Relaxed surfaces of CuGa3P2S2 (P-4m2)

Miller indices refer to the conventional cell with roughly a = 3.8 Å, c = 10.8 Å. A slab's termination, or an adsorbate's site, needn't be the most stable one. Unless it was free, the lattice is the bulk crystal's, which may come from another functional.

A (001) slab (CuGa3P2S2), relaxed in r2SCAN+rVV10 with the first 4 atoms held:
8
Lattice="3.7934 0 0 0 3.7934 0 0 0 23.5621" pbc="T T F"
Ga 1.897 1.897 9.688
P 1.897 0 11.047
Ga 0 0 12.419
P 0 1.897 13.792
Cu 0 0 7.372
S 0 1.897 8.208
Ga 1.897 1.897 15.244
S 1.897 0 16.473
